Tetragonal SrV2C2 from first principles

SrV2C2 was modelled from CaV2C2 (P4mm; itself a randomly generated crystal) by replacing Ca by Sr.

How was it computed?
We optimised the atoms and lattice with plane-wave PBE in VASP, keeping the symmetry. For comparison we relaxed it with the machine-learned potential PET-OMat-S.

Computing times, on virtual CPUs of a shared server
Method | k-points | One run
PBE (VASP) | 9×9×6 | 3.9 min on 1 CPU
PET-OMat-S | n/a | under 1 s on 1 CPU
One run is the wall time to compute the 5-atom cell from scratch, at fixed geometry with those k-points, plus any analysis of its bands, orbitals and charges, which differs between methods.

The density of states is a broadened average over interpolated bands, and can be 20% or more from the value at the Fermi level itself. The formation energy's elemental references include diamond-cubic C. The spins were started parallel, and another order may lie lower.

Where are the atoms?
The crystal is tetragonal (P4mm). Its primitive cell in POSCAR format:
SrV2C2
1.0
3.8179 0 0
0 3.8179 0
0 0 5.811
C Sr V
2 1 2
Direct
0 0 0.1723
0.5 0.5 0.951
0.5 0.5 0.5045
0 0.5 0.044
0.5 0 0.044

What is known of its stability?
At 0 K, PET-OMat-S finds almost no stiffness against one strain.

What does the calculation predict?
Property | PBE | PET-OMat-S
Formation energy (eV/atom) | −0.146 | −0.149
Spin moment per atom (μB) | 0.10 | n/a
Volume per atom (Å³) | 16.94 | 17.13
Density of states at E_F (states/eV per atom) | 0.69 | n/a

It has no band gap in PBE, and the states at the Fermi level are mainly V d.